Relaxed structures: F-43m ZnTe(110) on Fm-3m NaBr(100)

2 cells of ZnTe(110) on 3 of NaBr(100), with [1-10] along [011]; the film is strained by +2.7% and −3.2% in the plane and −0.3% along its normal. The learned potential PET-MAD placed the film on the substrate, for up to three pairs of terminations. DFT then relaxed up to 6 Å on each side of the interface, with the rest of the substrate held and the rest of the film rigid, and the same atoms of each slab alone.

The interface (21 Br, 21 Na, 18 Te and 18 Zn atoms), relaxed in r2SCAN+rVV10:
78
Lattice="4.165 0 0 0 12.4949 0 0 0 51.84" pbc="T T F"
Br 2.084 2.077 6.804
Br 2.084 6.242 6.804
Br 2.084 10.407 6.804
Na 0.003 4.162 6.933
Na 0.003 8.327 6.933
Na 0.003 12.492 6.933
Na 2.091 2.085 9.794
Br 0 4.162 9.832
Na 2.091 6.25 9.794
Br 0 8.327 9.832
Na 2.091 10.415 9.794
Br 0 12.492 9.832
Na 0 0 12.764
Br 2.083 2.083 12.764
Na 0 4.165 12.764
Br 2.083 6.247 12.764
Na 0 8.33 12.764
Br 2.083 10.412 12.764
Br 0 0 15.709
Na 2.083 2.083 15.709
Br 0 4.165 15.709
Na 2.083 6.247 15.709
Br 0 8.33 15.709
Na 2.083 10.412 15.709
Na 0 0 18.654
Br 2.083 2.083 18.654
Na 0 4.165 18.654
Br 2.083 6.247 18.654
Na 0 8.33 18.654
Br 2.083 10.412 18.654
Br 4.162 8.323 21.509
Na 2.079 2.064 21.608
Na 2.079 6.263 21.615
Na 2.078 10.414 21.569
Br 4.161 0.06 21.68
Br 4.162 4.105 21.658
Br 2.076 10.35 24.375
Br 2.076 6.298 24.475
Na 4.158 8.321 24.453
Na 4.158 4.257 24.592
Na 4.158 12.367 24.774
Br 2.075 1.999 25.26
Te 4.159 4.536 27.646
Te 4.158 10.78 27.637
Zn 2.076 3.037 27.841
Zn 2.076 9.494 28.334
Te 2.078 1.296 29.812
Zn 4.16 5.892 29.849
Te 2.077 7.499 29.927
Zn 4.16 12.211 29.854
Zn 2.079 2.806 31.986
Te 4.162 4.403 32.017
Zn 2.079 9.086 32.044
Te 4.161 10.677 32.007
Te 2.079 1.292 34.156
Zn 4.162 5.949 34.155
Te 2.079 7.54 34.156
Zn 4.162 12.196 34.155
Zn 2.08 2.825 36.3
Te 4.161 4.416 36.3
Zn 2.08 9.072 36.3
Te 4.161 10.664 36.3
Te 2.079 1.292 38.444
Zn 4.162 5.949 38.444
Te 2.079 7.54 38.444
Zn 4.162 12.196 38.444
Zn 2.078 2.841 40.557
Te 4.159 4.44 40.607
Zn 2.078 9.088 40.557
Te 4.159 10.687 40.607
Te 2.076 1.289 42.697
Te 2.076 7.536 42.697
Zn 4.16 5.934 42.81
Zn 4.16 12.182 42.81
Zn 2.07 3.306 44.3
Zn 2.07 9.553 44.3
Te 4.153 4.577 45.057
Te 4.153 10.825 45.057

The strained slab of F-43m ZnTe(110) alone (18 Te and 18 Zn atoms), relaxed in r2SCAN+rVV10:
36
Lattice="4.165 0 0 0 12.4949 0 0 0 30.72" pbc="T T F"
Te 4.157 4.571 6.605
Te 4.155 10.817 6.607
Zn 2.074 3.297 7.363
Zn 2.071 9.544 7.36
Zn 4.161 5.931 8.85
Zn 4.159 12.178 8.85
Te 2.075 1.285 8.966
Te 2.076 7.532 8.966
Zn 2.078 2.837 11.1
Te 4.158 4.433 11.054
Zn 2.08 9.084 11.1
Te 4.162 10.682 11.055
Te 2.08 1.291 13.214
Zn 4.163 5.947 13.213
Te 2.08 7.538 13.214
Zn 4.163 12.194 13.213
Zn 2.081 2.823 15.357
Te 4.163 4.414 15.358
Zn 2.081 9.071 15.357
Te 4.163 10.662 15.358
Te 2.08 1.291 17.502
Zn 4.163 5.947 17.502
Te 2.08 7.538 17.502
Zn 4.163 12.194 17.502
Zn 2.08 2.839 19.615
Zn 2.08 9.087 19.615
Te 4.161 4.438 19.665
Te 4.161 10.685 19.665
Te 2.077 1.287 21.755
Te 2.077 7.535 21.755
Zn 4.161 5.932 21.868
Zn 4.161 12.18 21.868
Zn 2.071 3.304 23.358
Zn 2.071 9.551 23.358
Te 4.155 4.575 24.115
Te 4.155 10.823 24.115
